Relaxed surfaces of CdAs2 (I4122)

Miller indices refer to the conventional cell with roughly a = 7.9 Å, c = 4.7 Å. A slab's termination, or an adsorbate's site, needn't be the most stable one. Unless it was free, the lattice is the bulk crystal's, which may come from another functional.

A (211) slab (20 As and 10 Cd atoms), relaxed in r2SCAN+rVV10 with the first 9 atoms held:
30
Lattice="6.1112 0 0 -2.7024 8.6071 0 0 0 27.1751" pbc="T T F"
As -0.138 4.906 11.28
Cd 2.155 3.486 11.463
As 2.646 6.74 12.871
Cd 5.21 1.636 13.594
As -0.588 4.321 13.606
As 3.096 4.519 13.777
As -1.939 8.178 14.12
Cd 0.353 6.757 14.304
As 3.547 1.404 15.712
As -0.02 0.367 6.986
As 3.89 6.691 7.488
As -0.048 6.588 8.236
As 1.581 1.677 8.25
Cd 0.363 3.995 8.326
Cd 3.961 0.316 8.556
As 4.387 3.524 9.99
As 1.128 1.128 10.611
Cd -1.602 7.079 10.845
As 4.821 1.303 10.904
As 3.713 7.58 16.433
Cd 3.374 4.879 16.523
As 1.275 7.777 16.619
As 5.079 2.814 16.976
Cd 1.328 1.411 17.285
As 1.816 4.659 18.706
Cd 2.427 8.304 19.207
As 4.581 2.287 19.334
Cd -0.715 5.097 19.327
As 2.158 2.39 19.593
As 3.157 6.028 20.25

A (100) slab (32 As and 16 Cd atoms), relaxed in r2SCAN+rVV10 with the first 18 atoms held:
48
Lattice="7.9801 0 0 0 9.385 0 0 0 28.8268" pbc="T T F"
As 5.985 0.587 12.694
As 5.985 5.279 12.694
Cd 0 2.346 13.175
Cd 3.99 3.519 13.175
Cd 0 7.039 13.175
Cd 3.99 8.212 13.175
As 1.995 0.587 13.657
As 1.995 5.279 13.657
As 3.509 1.76 15.17
As 0.482 4.106 15.17
As 3.509 6.452 15.17
As 0.482 8.798 15.17
As 1.995 2.933 16.684
As 1.995 7.625 16.684
Cd 3.99 0 17.165
Cd 0 1.173 17.165
Cd 3.99 4.693 17.165
Cd 0 5.866 17.165
As 3.181 6.024 6.866
As 0.806 9.229 6.866
As 2.812 1.207 7.267
As 1.175 4.655 7.262
As 1.994 7.627 8.257
As 1.993 2.933 8.843
Cd 7.871 1.128 9.037
Cd 4.093 4.74 9.038
Cd 7.969 5.922 9.276
Cd 3.994 9.324 9.285
As 5.982 2.933 9.663
As 5.984 7.625 9.698
As 4.474 1.769 11.183
As 7.494 4.096 11.181
As 4.451 6.435 11.181
As 7.518 8.816 11.18
As 5.921 2.896 17.542
As 6.045 7.599 17.749
As 4.366 1.819 19.142
As 7.425 3.98 19.116
As 4.543 6.369 19.203
As 7.372 9.045 19.264
Cd 3.375 8.504 20.306
As 5.973 5.129 20.732
As 5.758 0.66 20.776
Cd 3.657 3.715 21.003
As 0.897 8.554 21.136
Cd 0.053 2.231 21.253
Cd 0.689 5.955 21.462
As 1.631 3.82 22.562

A (411) slab (24 As and 12 Cd atoms), relaxed in r2SCAN+rVV10 with the first 14 atoms held:
36
Lattice="9.0214 0 0 -0.1317 9.2566 0 0 0 24.5525" pbc="T T F"
Cd 8.04 8.65 10.205
As 2.402 7.626 10.768
As 2.042 2.162 10.984
As 6.979 2.583 11.308
As 4.657 8.369 11.339
Cd 5.36 5.767 11.547
Cd 4.511 1.72 11.995
As 7.894 0.696 12.558
As 7.403 4.488 12.774
As 1.127 1.439 13.128
As 3.318 4.91 13.098
Cd 1.699 8.093 13.337
Cd 0.849 4.047 13.784
As 4.233 3.023 14.347
As 3.506 3.755 7.084
As 0.325 6.145 7.189
As 1.267 3.925 7.602
As 5.184 7.16 7.641
Cd 2.699 6.676 8.182
Cd 3.843 1.496 8.332
As 5.931 5.269 8.966
As 5.563 9.033 9.153
As 8.24 6.054 9.388
As 1.625 0.272 9.504
Cd 0.074 3.638 10.028
As 3.636 6.835 14.623
Cd 6.203 6.629 14.704
As 8.653 7.336 14.932
As 6.458 3.82 14.96
Cd 7.376 1.366 15.192
As 0.462 5.381 16.155
Cd 1.599 0.909 16.259
As 3.974 1.838 16.502
As 2.518 6.516 16.815
As 8.332 8.922 16.79
Cd 3.344 4.172 17.164

A (211) slab (28 As and 14 Cd atoms), relaxed in r2SCAN+rVV10 with the first 15 atoms held:
42
Lattice="6.1112 0 0 -2.7024 8.6071 0 0 0 32.8564" pbc="T T F"
Cd 5.21 1.636 13.594
As -0.588 4.321 13.606
As 3.096 4.519 13.777
As -1.939 8.178 14.12
Cd 0.353 6.757 14.304
As 3.547 1.404 15.712
Cd 3.409 4.908 16.434
As 3.721 7.593 16.447
As 1.295 7.79 16.618
As 5.073 2.843 16.961
Cd 1.254 1.422 17.144
As 1.745 4.676 18.553
As 4.622 2.258 19.287
Cd 1.607 8.18 19.275
As 2.195 2.455 19.459
As -0.054 0.326 7.04
As 3.787 6.676 7.748
As -0.037 6.579 8.204
As 1.527 1.673 8.299
Cd 0.338 3.997 8.37
Cd 3.905 0.346 8.548
As 4.333 3.515 10.025
As 1.087 1.116 10.656
Cd -1.671 7.047 10.701
As 4.779 1.293 10.932
As -0.191 4.911 11.293
Cd 2.108 3.447 11.545
As 2.664 6.735 12.827
As 3.287 6.12 19.77
Cd -0.535 4.683 20.029
As -0.079 7.917 21.353
As 2.82 5.528 22.091
Cd 2.461 2.83 22.157
As 0.381 5.717 22.313
As 4.143 0.742 22.628
Cd -2.298 7.975 22.919
As 0.915 2.613 24.383
Cd 1.517 6.238 24.867
As 3.659 0.22 24.986
Cd 4.484 3.004 25.007
As 1.239 0.334 25.242
As 2.251 3.972 25.929

A (100) slab (48 As and 24 Cd atoms), relaxed in r2SCAN+rVV10 with the first 24 atoms held:
72
Lattice="7.9801 0 0 0 9.385 0 0 0 36.8069" pbc="T T F"
As 3.509 1.76 15.17
As 0.482 4.106 15.17
As 3.509 6.452 15.17
As 0.482 8.798 15.17
As 1.995 2.933 16.684
As 1.995 7.625 16.684
Cd 3.99 0 17.165
Cd 0 1.173 17.165
Cd 3.99 4.693 17.165
Cd 0 5.866 17.165
As 5.985 2.933 17.647
As 5.985 7.625 17.647
As 4.472 1.76 19.16
As 7.499 4.106 19.16
As 4.472 6.452 19.16
As 7.499 8.798 19.16
As 5.985 0.587 20.674
As 5.985 5.279 20.674
Cd 0 2.346 21.155
Cd 3.99 3.519 21.155
Cd 0 7.039 21.155
Cd 3.99 8.212 21.155
As 1.995 0.587 21.637
As 1.995 5.279 21.637
As 3.178 6.024 6.853
As 0.811 9.228 6.853
As 2.816 1.21 7.259
As 1.174 4.655 7.257
As 1.995 7.626 8.248
As 1.994 2.933 8.835
Cd 7.87 1.129 9.017
Cd 4.098 4.737 9.018
Cd 7.972 5.919 9.276
Cd 3.996 9.332 9.278
As 5.985 2.933 9.655
As 5.985 7.625 9.679
As 4.481 1.77 11.181
As 7.489 4.096 11.181
As 4.442 6.439 11.158
As 7.528 8.812 11.158
As 6.008 0.588 12.674
As 5.963 5.277 12.674
Cd 0.01 2.343 13.184
Cd 3.98 3.523 13.184
Cd 7.968 7.044 13.162
Cd 4.002 8.206 13.162
As 2.001 0.581 13.657
As 1.989 5.285 13.657
As 3.517 1.766 23.142
As 3.52 6.443 23.142
As 0.494 4.091 23.17
As 0.486 8.808 23.154
As 2.017 2.922 24.683
As 2.012 7.629 24.652
Cd 3.978 0.042 25.136
Cd 4.121 4.632 25.069
Cd 7.95 5.939 25.058
Cd 0.129 1.061 25.323
As 5.905 7.613 25.525
As 6.122 2.854 25.715
As 4.358 6.478 27.093
As 4.583 1.679 27.178
As 7.396 4.378 27.191
As 7.412 8.602 27.16
Cd 3.392 3.809 28.252
As 5.962 0.422 28.738
As 5.77 5.332 28.723
Cd 3.655 8.369 28.96
As 0.912 3.865 29.069
Cd 0.093 6.837 29.289
Cd 0.676 1.26 29.416
As 1.636 8.519 30.524
